Relaxed structures: Fm-3m Pd(100) on Pm-3m PbTiO3(100)

2 cells of Pd(100) on 1 of PbTiO3(100), with [010] along [010]; the film is strained by +0.8% and +0.8% in the plane and −1.2% along its normal. The learned potential PET-MAD placed the film on the substrate, for up to three pairs of terminations. DFT then relaxed up to 6 Å on each side of the interface, with the rest of the substrate held and the rest of the film rigid, and the same atoms of each slab alone.

The interface (O15Pb5Pd12Ti5), relaxed in r2SCAN+rVV10:
37
Lattice="3.9296 0 0 0 3.9296 0 0 0 43.2" pbc="T T F"
Pb 0.438 0.048 6.971
O 1.829 1.958 6.956
Ti 2.093 1.986 8.831
O 1.842 3.921 8.839
O 3.89 1.934 8.878
Pb 0.21 0.032 10.885
O 1.879 1.951 10.853
O 1.965 0 12.814
O 0 1.965 12.814
Ti 1.965 1.965 12.814
Pb 0 0 14.778
O 1.965 1.965 14.778
O 1.965 0 16.743
O 0 1.965 16.743
Ti 1.965 1.965 16.743
Pb 0 0 18.708
O 1.965 1.965 18.708
O 1.932 0.024 20.66
Ti 2.007 1.923 20.655
O 3.907 1.998 20.66
O 1.933 1.997 22.634
Pb 0.069 3.866 22.666
O 1.949 0.012 24.533
O 3.919 1.983 24.533
Ti 1.985 1.949 24.553
Pd 0.036 1.941 26.667
Pd 1.997 3.901 26.667
Pd 1.983 1.955 28.645
Pd 0.018 3.92 28.628
Pd 0.015 1.959 30.552
Pd 1.98 3.924 30.552
Pd 1.979 1.96 32.465
Pd 0.014 3.925 32.465
Pd 0.014 1.959 34.369
Pd 1.979 3.924 34.369
Pd 1.979 1.959 36.261
Pd 0.014 3.924 36.261

The strained slab of Fm-3m Pd(100) alone (Pd12), relaxed in r2SCAN+rVV10:
12
Lattice="3.9296 0 0 0 3.9296 0 0 0 23.04" pbc="T T F"
Pd 1.973 0.004 6.771
Pd 0.007 1.969 6.771
Pd 0.008 0.004 8.676
Pd 1.972 1.969 8.676
Pd 1.973 0.004 10.575
Pd 0.008 1.969 10.575
Pd 0.008 0.004 12.472
Pd 1.973 1.969 12.472
Pd 1.973 0.004 14.376
Pd 0.008 1.968 14.376
Pd 0.008 0.003 16.269
Pd 1.973 1.968 16.269

The interface (O15Pb5Pd12Ti5), relaxed in r2SCAN+rVV10:
37
Lattice="3.9296 0 0 0 3.9296 0 0 0 43.2" pbc="T T F"
O 2.028 0.051 6.8
O 0.057 2.022 6.795
Ti 1.885 1.895 6.94
Pb 3.807 3.829 8.631
O 2.018 2.011 8.764
O 2.021 0.035 10.764
Ti 1.895 1.903 10.784
O 0.043 2.012 10.762
Pb 0 0 12.705
O 1.965 1.965 12.705
O 1.965 0 14.67
O 0 1.965 14.67
Ti 1.965 1.965 14.67
Pb 0 0 16.634
O 1.965 1.965 16.634
O 1.965 0 18.599
O 0 1.965 18.599
Ti 1.965 1.965 18.599
Pb 0.164 3.89 20.528
O 1.891 1.982 20.56
O 1.899 0.009 22.526
O 3.892 1.984 22.526
Ti 2.063 1.939 22.562
Pb 0.242 3.885 24.373
O 1.839 1.984 24.489
Pd 1.91 1.954 26.692
Pd 3.85 3.921 26.996
Pd 3.85 1.958 28.807
Pd 1.884 3.923 28.807
Pd 1.883 1.958 30.727
Pd 3.847 3.923 30.703
Pd 3.848 1.958 32.623
Pd 1.883 3.923 32.623
Pd 1.883 1.957 34.527
Pd 3.848 3.922 34.527
Pd 3.847 1.957 36.42
Pd 1.883 3.922 36.42
